Relaxed structures: Hf3Rh2In3

In Hf3Rh2In3, one Rh atom in 6 was replaced by Fe, Ir or Pt. All runs used one cell of 24 atoms, in which the atoms and the lattice relaxed.

Hf3Rh2In3 (P-62m), relaxed in PBEsol (our DFT code):
{"group": "P-62m", "cell": {"a": 7.392, "c": 3.242}, "sites": [["Hf", "3g", 0, 0.5796, 0.5], ["In", "3f", 0, 0.2331, 0], ["Rh", "2c", "1/3", "2/3", 0]]}

Hf3Rh2In3 (P-62m), relaxed in GAM (VASP):
{"group": "P-62m", "cell": {"a": 7.565, "c": 3.243}, "sites": [["Hf", "3f", 0, 0.4169, 0], ["In", "3g", 0, 0.7653, 0.5], ["Rh", "2d", "1/3", "2/3", 0.5]]}

Hf3Rh2In3 (P-62m), relaxed in HSE06 (our DFT code):
{"group": "P-62m", "cell": {"a": 7.442, "c": 3.265}, "sites": [["Hf", "3f", 0, 0.5777, 0], ["In", "3g", 0, 0.2327, 0.5], ["Rh", "2d", "1/3", "2/3", 0.5]]}

Fe substituting for Rh in Hf3Rh2In3 (P-62m), 1 in 6, relaxed in r2SCAN (our DFT code):
{"group": "P-6", "cell": {"a": 7.439, "c": 9.691}, "sites": [["Fe", "1e", "2/3", "1/3", 0], ["Hf", "3k", 0.0106, 0.5839, 0.5], ["Hf", "6l", 0.4292, 0.4153, 0.1635], ["In", "3j", 0.0023, 0.2351, 0], ["In", "6l", 0.0002, 0.2327, 0.3327], ["Rh", "1c", "1/3", "2/3", 0], ["Rh", "2h", "1/3", "2/3", 0.3264], ["Rh", "2i", "2/3", "1/3", 0.3386]]}

Fe substituting for Rh in Hf3Rh2In3 (P-62m), 1 in 6, relaxed in PBEsol (our DFT code):
{"group": "P-6", "cell": {"a": 7.383, "c": 9.642}, "sites": [["Fe", "1e", "2/3", "1/3", 0], ["Hf", "3k", 0.0134, 0.5859, 0.5], ["Hf", "6l", 0.4298, 0.4137, 0.1634], ["In", "3j", 0.0036, 0.236, 0], ["In", "6l", 0.2329, 0.0001, 0.3329], ["Rh", "1c", "1/3", "2/3", 0], ["Rh", "2h", "1/3", "2/3", 0.3236], ["Rh", "2i", "2/3", "1/3", 0.3405]]}

Fe substituting for Rh in Hf3Rh2In3 (P-62m), 1 in 6, relaxed in GAM (VASP):
{"group": "P-6", "cell": {"a": 7.537, "c": 9.703}, "sites": [["Fe", "1e", "2/3", "1/3", 0], ["Hf", "3k", 0.0113, 0.5877, 0.5], ["Hf", "6l", 0.4266, 0.4114, 0.1638], ["In", "3j", 0.0034, 0.2374, 0], ["In", "6l", 0.0003, 0.2345, 0.3329], ["Rh", "1c", "1/3", "2/3", 0], ["Rh", "2h", "1/3", "2/3", 0.3249], ["Rh", "2i", "2/3", "1/3", 0.3402]]}

Fe substituting for Rh in Hf3Rh2In3 (P-62m), 1 in 6, relaxed in HSE06 (our DFT code):
{"group": "P-6", "cell": {"a": 7.452, "c": 9.662}, "sites": [["Fe", "1e", "2/3", "1/3", 0], ["Hf", "3k", 0.0083, 0.5826, 0.5], ["Hf", "6l", 0.4283, 0.4165, 0.1636], ["In", "3j", 0.0018, 0.2344, 0], ["In", "6l", 0.0004, 0.2328, 0.3325], ["Rh", "1c", "1/3", "2/3", 0], ["Rh", "2h", "1/3", "2/3", 0.3284], ["Rh", "2i", "2/3", "1/3", 0.3371]]}

Ir substituting for Rh in Hf3Rh2In3 (P-62m), 1 in 6, relaxed in r2SCAN (our DFT code):
{"group": "P-6", "cell": {"a": 7.45, "c": 9.784}, "sites": [["Hf", "3k", 0.0017, 0.5794, 0.5], ["Hf", "6l", 0.4223, 0.4207, 0.1664], ["In", "3j", 0.0034, 0.2336, 0], ["In", "6l", 0.2329, 0.0002, 0.3335], ["Ir", "1e", "2/3", "1/3", 0], ["Rh", "1c", "1/3", "2/3", 0], ["Rh", "2h", "1/3", "2/3", 0.333], ["Rh", "2i", "2/3", "1/3", 0.3339]]}

Ir substituting for Rh in Hf3Rh2In3 (P-62m), 1 in 6, relaxed in PBEsol (our DFT code):
{"group": "P-6", "cell": {"a": 7.405, "c": 9.706}, "sites": [["Hf", "3k", 0.0012, 0.5804, 0.5], ["Hf", "6l", 0.4208, 0.4196, 0.1665], ["In", "3j", 0.0031, 0.2338, 0], ["In", "6l", 0.2333, 0.0002, 0.3335], ["Ir", "1e", "2/3", "1/3", 0], ["Rh", "1c", "1/3", "2/3", 0], ["Rh", "2h", "1/3", "2/3", 0.3333], ["Rh", "2i", "2/3", "1/3", 0.3336]]}

Ir substituting for Rh in Hf3Rh2In3 (P-62m), 1 in 6, relaxed in GAM (VASP):
{"group": "P-6", "cell": {"a": 7.574, "c": 9.706}, "sites": [["Hf", "3k", 0.0013, 0.5838, 0.5], ["Hf", "6l", 0.4175, 0.416, 0.1661], ["In", "3j", 0.0017, 0.2351, 0], ["In", "6l", 0.2349, 0.0002, 0.3333], ["Ir", "1e", "2/3", "1/3", 0], ["Rh", "1c", "1/3", "2/3", 0], ["Rh", "2h", "1/3", "2/3", 0.333], ["Rh", "2i", "2/3", "1/3", 0.3333]]}

Ir substituting for Rh in Hf3Rh2In3 (P-62m), 1 in 6, relaxed in HSE06 (our DFT code):
{"group": "P-6", "cell": {"a": 7.459, "c": 9.76}, "sites": [["Hf", "3k", 0.0012, 0.5789, 0.5], ["Hf", "6l", 0.4222, 0.4212, 0.1664], ["In", "3j", 0.0028, 0.2333, 0], ["In", "6l", 0.2329, 0.0002, 0.3335], ["Ir", "1e", "2/3", "1/3", 0], ["Rh", "1c", "1/3", "2/3", 0], ["Rh", "2h", "1/3", "2/3", 0.3335], ["Rh", "2i", "2/3", "1/3", 0.3334]]}

Pt substituting for Rh in Hf3Rh2In3 (P-62m), 1 in 6, relaxed in r2SCAN (our DFT code):
{"group": "P3", "cell": {"a": 7.412, "c": 9.927}, "sites": [["Hf", "3d", 0.3246, 0.2392, 0.6667], ["Hf", "3d", 0.3402, 0.2477, 0.3354], ["Hf", "3d", 0.3402, 0.2478, 0.9979], ["In", "3d", 0.1006, 0.4343, 0.8329], ["In", "3d", 0.1006, 0.4343, 0.5004], ["In", "3d", 0.1013, 0.4353, 0.1667], ["Pt", "1a", 0, 0, 0.1666], ["Rh", "1a", 0, 0, 0.4949], ["Rh", "1a", 0, 0, 0.8385], ["Rh", "1c", "2/3", "1/3", 0.1667], ["Rh", "1c", "2/3", "1/3", 0.5051], ["Rh", "1c", "2/3", "1/3", 0.8283]]}

Pt substituting for Rh in Hf3Rh2In3 (P-62m), 1 in 6, relaxed in PBEsol (our DFT code):
{"group": "P3", "cell": {"a": 7.367, "c": 9.847}, "sites": [["Hf", "3d", 0.3213, 0.2388, 0.6667], ["Hf", "3d", 0.342, 0.2503, 0.998], ["Hf", "3d", 0.3421, 0.2503, 0.3354], ["In", "3d", 0.0999, 0.434, 0.8329], ["In", "3d", 0.0999, 0.434, 0.5005], ["In", "3d", 0.1015, 0.4341, 0.1667], ["Pt", "1a", 0, 0, 0.1667], ["Rh", "1a", 0, 0, 0.4919], ["Rh", "1a", 0, 0, 0.8414], ["Rh", "1c", "2/3", "1/3", 0.1666], ["Rh", "1c", "2/3", "1/3", 0.507], ["Rh", "1c", "2/3", "1/3", 0.8264]]}

Pt substituting for Rh in Hf3Rh2In3 (P-62m), 1 in 6, relaxed in GAM (VASP):
{"group": "P3", "cell": {"a": 7.562, "c": 9.782}, "sites": [["Hf", "3d", 0.3281, 0.2468, 0.6667], ["Hf", "3d", 0.3386, 0.2528, 0.3348], ["Hf", "3d", 0.3388, 0.253, 0.9986], ["In", "3d", 0.0986, 0.4317, 0.5], ["In", "3d", 0.0986, 0.4317, 0.8333], ["In", "3d", 0.0995, 0.4327, 0.1667], ["Pt", "1a", 0, 0, 0.1665], ["Rh", "1a", 0, 0, 0.4973], ["Rh", "1a", 0, 0, 0.8361], ["Rh", "1c", "2/3", "1/3", 0.1667], ["Rh", "1c", "2/3", "1/3", 0.5034], ["Rh", "1c", "2/3", "1/3", 0.8299]]}

Pt substituting for Rh in Hf3Rh2In3 (P-62m), 1 in 6, relaxed in HSE06 (our DFT code):
{"group": "P3", "cell": {"a": 7.41, "c": 9.947}, "sites": [["Hf", "3d", 0.3226, 0.2371, "2/3"], ["Hf", "3d", 0.3413, 0.2473, 0.9977], ["Hf", "3d", 0.3415, 0.2474, 0.3356], ["In", "3d", 0.1006, 0.4345, 0.8328], ["In", "3d", 0.1006, 0.4345, 0.5005], ["In", "3d", 0.1016, 0.4348, 0.1667], ["Pt", "1a", 0, 0, 0.1667], ["Rh", "1a", 0, 0, 0.4934], ["Rh", "1a", 0, 0, 0.8399], ["Rh", "1c", "2/3", "1/3", 0.1666], ["Rh", "1c", "2/3", "1/3", 0.5061], ["Rh", "1c", "2/3", "1/3", 0.8273]]}
